Relaxed surfaces of Ba4La4AlTi7N3O21 (P1)

Miller indices refer to the conventional cell with roughly a = 5.6 Å, b = 5.6 Å, c = 19.3 Å, alpha = 89.5°, beta = 73.7°, gamma = 120.5°. A slab's termination, or an adsorbate's site, needn't be the most stable one. Unless it was free, the lattice is the bulk crystal's, which may come from another functional.

A (1-10) slab (3 Al, 12 Ba, 12 La, 9 N, 63 O and 21 Ti atoms), relaxed in r2SCAN with the first 49 atoms held:
120
Lattice="5.5898 0 0 -0.0412 18.4562 0 0 0 30.0725" pbc="T T F"
Ti 2.844 0.88 12.076
O 3.979 11.207 12.534
O 1.071 1.975 12.553
Ba 5.565 6.739 12.729
O 2.819 6.832 12.715
Ba 2.739 15.944 12.75
O 0.043 15.989 12.71
O 1.238 11.319 12.909
O 3.946 2.193 12.951
Ti 5.576 3.36 13.449
Ti 2.77 12.538 13.43
O 1.432 4.559 13.843
O 4.234 13.745 13.844
La 2.79 9.198 13.896
La 0.006 0.039 13.965
O 2.525 0.097 13.977
O 4.183 4.672 13.962
O 5.345 9.339 14.044
O 1.404 13.796 13.964
Ti 2.779 5.98 14.546
Ti 5.528 15.126 14.578
O 1.336 7.215 15.034
O 4.173 16.354 14.993
N 0.087 2.498 15.111
N 2.931 11.643 15.097
La -0.005 11.706 15.119
O 1.29 16.418 15.148
La 2.796 2.612 15.153
O 4.092 7.265 15.154
Al 5.56 8.427 15.729
Ti 2.671 17.737 15.801
O 4.281 0.377 16.124
O 2.691 5.006 16.204
O 1.419 9.62 16.188
O 5.49 14.183 16.222
Ba 5.557 5.126 16.343
Ba 2.754 14.286 16.343
N 1.529 0.554 16.52
O 4.309 9.726 16.519
Ti 2.77 10.88 16.848
Ti 0.035 1.702 16.885
O 1.17 12.029 17.344
O 3.852 2.797 17.363
Ba 2.756 7.56 17.539
O 0.01 7.654 17.525
O 2.824 16.811 17.519
Ba 5.52 16.766 17.559
O 4.019 12.141 17.718
O 1.137 3.015 17.76
O 2.687 1.129 7.712
O 5.481 10.298 7.719
Ba 2.778 6.136 7.943
Ba 5.545 15.265 7.904
O 0.028 6.29 8.04
O 2.85 15.467 8.021
Ti 2.788 2.637 8.688
Ti 0.008 11.79 8.698
O 4.213 3.84 8.796
O 1.438 12.983 8.768
O 1.351 3.809 8.94
O 4.162 12.937 8.95
O 5.338 17.686 9.147
La 0.087 8.501 9.233
La 2.825 17.76 9.172
O 2.545 8.564 9.305
Ti 2.734 14.384 9.53
Ti 5.555 5.219 9.551
O 4.111 6.38 10.223
O 1.337 15.491 10.171
N 2.899 1.76 10.312
O 1.346 6.373 10.343
N 0.153 10.889 10.329
O 4.13 15.538 10.333
La -0.004 1.873 10.449
La 2.79 10.993 10.429
Al 2.781 7.621 10.927
Ti 5.494 16.918 10.918
O 5.476 4.083 11.322
O 2.685 13.244 11.322
O 1.464 18.032 11.302
O 4.221 8.815 11.432
Ba 2.765 4.348 11.536
Ba 5.556 13.526 11.531
O 1.475 8.895 11.724
N 4.275 18.207 11.653
Ti -0.022 10.071 12.111
Ti 2.786 4.257 18.293
Ti -0.007 13.429 18.276
O 4.248 5.371 18.619
La -0.007 9.982 18.607
O 1.449 14.575 18.619
La 2.755 0.825 18.706
O 5.253 0.857 18.734
O 2.502 10.08 18.686
O 1.427 5.481 18.814
O 4.226 14.61 18.81
Ti 5.552 6.836 19.544
Ti 2.712 15.945 19.597
La 2.782 12.548 19.832
La 5.547 3.475 19.911
O 4.049 7.991 19.936
N 0.22 12.511 19.927
N 2.982 3.372 19.954
O 1.336 8.041 20.042
O 1.314 17.109 19.96
O 4.12 17.172 20.092
Al 2.744 9.328 20.309
Ti 5.43 0.171 20.466
O 1.44 1.273 20.741
O 4.163 10.478 20.734
O 5.474 5.678 20.96
O 2.684 14.766 20.982
O 1.631 10.472 21.225
N 4.429 1.386 21.339
Ba 2.7 5.837 21.433
Ba 5.513 14.897 21.436
Ti 2.781 2.338 21.537
Ti 0.033 11.408 21.464
O 2.402 3.621 22.649
O 5.346 12.648 22.641

A (103) slab (3 Al, 12 Ba, 12 La, 9 N, 63 O and 21 Ti atoms), relaxed in r2SCAN with the first 44 atoms held:
120
Lattice="5.6161 0 0 -2.6006 19.9295 0 0 0 28.9678" pbc="T T F"
O 0.278 7.275 12.165
La 2.818 7.344 12.201
O 1.405 17.222 12.333
O -1.213 14.648 12.394
Ti 2.917 15.867 12.478
O 2.534 4.703 12.696
La 0 4.614 12.757
N 1.539 14.533 12.807
Ti 0.192 13.236 12.941
Ba 2.792 1.834 13.249
O 0.015 1.897 13.309
O -1.484 11.823 13.26
O 1.421 11.824 13.365
Ti 2.898 10.364 13.488
O 4.257 9 13.686
O 1.474 8.966 13.802
Ba 2.965 19.064 13.797
O 0.041 18.992 13.893
O 4.23 6.368 14.105
Al 0.03 7.677 14.077
N 3.175 16.202 14.35
La 0.158 16.286 14.351
O 1.316 6.292 14.482
Ti 2.733 4.955 14.702
O 4.282 3.727 14.76
O -0.24 13.733 14.801
La 2.933 13.488 14.885
N 1.426 3.618 15.124
Ti 0.05 2.313 15.196
Ba 0.072 10.752 15.423
O 2.901 10.792 15.448
O 4.028 0.909 15.513
O 1.306 0.895 15.623
Ti 0.176 19.428 15.712
O -0.067 7.996 16.002
Ba 2.833 8.078 16.019
O 1.523 18.031 15.95
O -1.245 17.984 16.086
Ti 2.959 16.63 16.168
O 1.424 15.346 16.316
O 3.046 5.292 16.598
La -0.03 5.362 16.635
O 1.555 12.665 16.827
O -1.443 15.239 16.766
O -0.004 19.201 7.297
O 1.493 16.361 7.949
Ti 0.129 17.618 8.031
O -0.25 6.411 8.376
N -1.449 16.65 8.488
Ti 2.948 15.242 8.603
La 2.98 6.555 8.657
Ba 0.071 3.846 8.813
O 2.887 4.061 8.8
O 1.276 13.697 8.858
O -1.406 13.893 8.935
Ba 2.793 1.026 9.1
Ti 0.148 12.242 9.211
O -0.107 1.004 9.404
O -1.377 10.976 9.369
O 1.47 10.967 9.367
O 1.647 8.261 9.751
Al 2.881 9.763 9.805
N 0.429 18.197 9.867
O 4.173 8.292 9.98
La 3.002 18.223 9.985
Ti 0.045 6.998 10.135
La 0.102 15.366 10.275
O 1.465 5.65 10.378
O 2.563 15.668 10.392
Ti 2.929 4.261 10.736
N 4.217 5.631 10.695
Ba 2.91 12.756 10.922
O 1.264 2.875 10.993
O 0.092 12.725 11.021
O 4.169 2.852 11.108
Ti 0.018 1.445 11.175
O 1.38 0.079 11.467
O 4.212 0.03 11.634
Ba 0.056 9.992 11.556
O 2.794 9.984 11.612
Ti 0.206 18.61 11.667
O -1.376 17.341 11.871
Ti 0.061 13.874 16.868
La 2.778 2.646 17.117
O -0.31 2.645 17.165
N -1.291 12.556 17.232
Ti 2.956 11.257 17.388
O 1.34 9.842 17.711
Ba 2.962 19.798 17.729
O 4.173 9.848 17.829
O 0.183 19.829 17.776
Ti 0.039 8.456 17.995
O 1.382 7.015 18.181
Ba 0.088 17.048 18.241
O 4.202 7.042 18.294
O 2.796 16.972 18.328
O 1.497 4.316 18.52
Al 2.808 5.74 18.485
La 2.901 14.309 18.728
O 4.156 4.35 18.829
N 0.374 14.202 18.767
Ti -0.199 2.849 19.245
O 2.538 11.813 19.226
O 1.37 1.655 19.339
La 0.153 11.65 19.292
Ti 2.793 0.172 19.57
N 3.99 1.663 19.654
Ba 2.809 8.796 19.85
O 0.044 8.892 19.865
O -1.377 18.681 19.985
O 1.454 18.705 19.993
Ti 2.887 17.405 20.078
O -1.388 15.803 20.314
O 2.687 5.924 20.407
Ba -0.075 6.157 20.412
Ti 0.135 14.769 20.543
La 2.562 3.559 20.594
O 1.644 15.867 20.61
O 0.214 3.62 20.898
O -0.064 13.079 21.135

A (010) slab (3 Al, 12 Ba, 12 La, 9 N, 63 O and 21 Ti atoms), relaxed in r2SCAN with the first 50 atoms held:
120
Lattice="5.63 0 0 0.1261 18.4945 0 0 0 30.0032" pbc="T T F"
Ti 2.923 5.888 12.105
Ti 0.143 15.054 12.133
O 4.209 7.201 12.573
O 1.461 16.391 12.557
La 2.878 2.521 12.726
O 5.428 2.543 12.672
O 1.473 7.231 12.73
O 2.756 11.785 12.665
La 5.682 11.818 12.685
O 4.383 16.372 12.725
Ti 0.152 8.509 13.326
Ti 3.058 17.712 13.339
O 1.423 0.481 13.498
O 4.219 9.74 13.603
O 2.924 5.011 13.852
Ba 0.083 5.08 13.876
O 0.195 14.186 13.863
Ba 2.942 14.302 13.882
N 4.176 0.478 13.954
N 1.364 9.812 13.986
Ti 2.829 10.961 14.444
Ti 5.601 1.681 14.508
O 1.64 2.862 14.894
O 4.554 12.12 14.967
Ba 2.903 7.579 15.087
O 5.582 7.691 15.075
Ba 0.168 16.759 15.095
O 2.848 16.893 15.062
N 4.376 2.917 15.316
O 1.613 12.218 15.307
Ti 2.986 4.134 15.668
Al 0.124 13.453 15.677
O 0.36 0.822 16.185
O 1.344 5.483 16.223
O 3.134 10.173 16.231
O 4.301 14.645 16.211
La 2.877 0.803 16.312
O 4.242 5.478 16.337
La 0.069 10.172 16.274
O 1.525 14.653 16.324
Ti 0.134 6.76 16.87
Ti 2.984 15.926 16.899
O 1.42 8.073 17.338
O 4.302 17.263 17.322
O 2.639 3.415 17.437
O 5.597 12.657 17.431
La 0.089 3.393 17.491
O 4.314 8.103 17.496
La 2.894 12.69 17.451
O 1.594 17.244 17.49
O 3.228 6.502 7.6
O 0.495 15.672 7.594
O 2.533 1.912 8.061
O 5.384 11.199 8.128
La 0.176 1.702 8.21
La 2.991 11.093 8.301
O 4.33 18.152 8.61
Ti 2.835 7.77 8.712
O 1.373 8.949 8.723
Ti 0.119 16.957 8.7
Ba 2.966 4.294 8.937
Ba 0.161 13.569 9.016
O 0.166 3.965 9.06
N 4.138 9.002 9.223
O 3.028 13.186 9.162
N 1.437 18.196 9.184
Ti 2.82 0.836 9.577
Ti 5.657 10.108 9.592
O 4.506 1.911 10.182
Ba 5.633 6.701 10.256
O 2.671 6.838 10.316
O 1.688 11.213 10.301
Ba 2.898 15.913 10.269
O 5.579 16.017 10.31
N 1.591 2.069 10.607
O 4.365 11.298 10.65
Ti 0.236 3.295 10.856
Al 2.947 12.615 10.947
O 4.125 4.662 11.4
O 1.468 13.797 11.437
O 3.282 18.401 11.432
O 0.287 9.24 11.492
La 0.029 0.024 11.572
O 1.4 4.675 11.582
La 2.876 9.335 11.571
O 4.324 13.803 11.578
Ti 0.15 0.129 18.006
Ti 2.985 9.441 18.009
O 4.297 1.347 18.313
O 1.469 10.618 18.381
Ba 2.919 5.913 18.615
Ba 0.155 15.106 18.577
O 3.041 15.084 18.606
N 1.359 1.333 18.75
O 0.162 5.863 18.66
N 4.185 10.66 18.769
Ti 5.632 11.912 19.382
Ti 2.758 2.642 19.469
O 4.388 3.809 19.735
O 2.75 8.5 19.831
O 1.762 13.034 19.772
Ba 2.961 17.679 19.838
O 5.676 17.68 19.809
Ba 5.66 8.514 19.858
O 4.315 13.078 20.09
N 1.379 3.744 20.209
Al 2.976 14.422 20.294
Ti 0.127 5.125 20.364
La 5.569 1.522 20.903
O 3.254 1.558 20.873
O 0.438 10.891 20.856
La 2.762 10.916 20.875
O 1.614 15.55 20.973
O 4.269 6.411 21.066
O 4.256 15.597 21.076
O 1.324 6.476 21.165
Ti 2.846 7.501 21.423
Ti 0.143 16.592 21.365
O 0.246 18.079 22.333
O 2.971 9.002 22.356
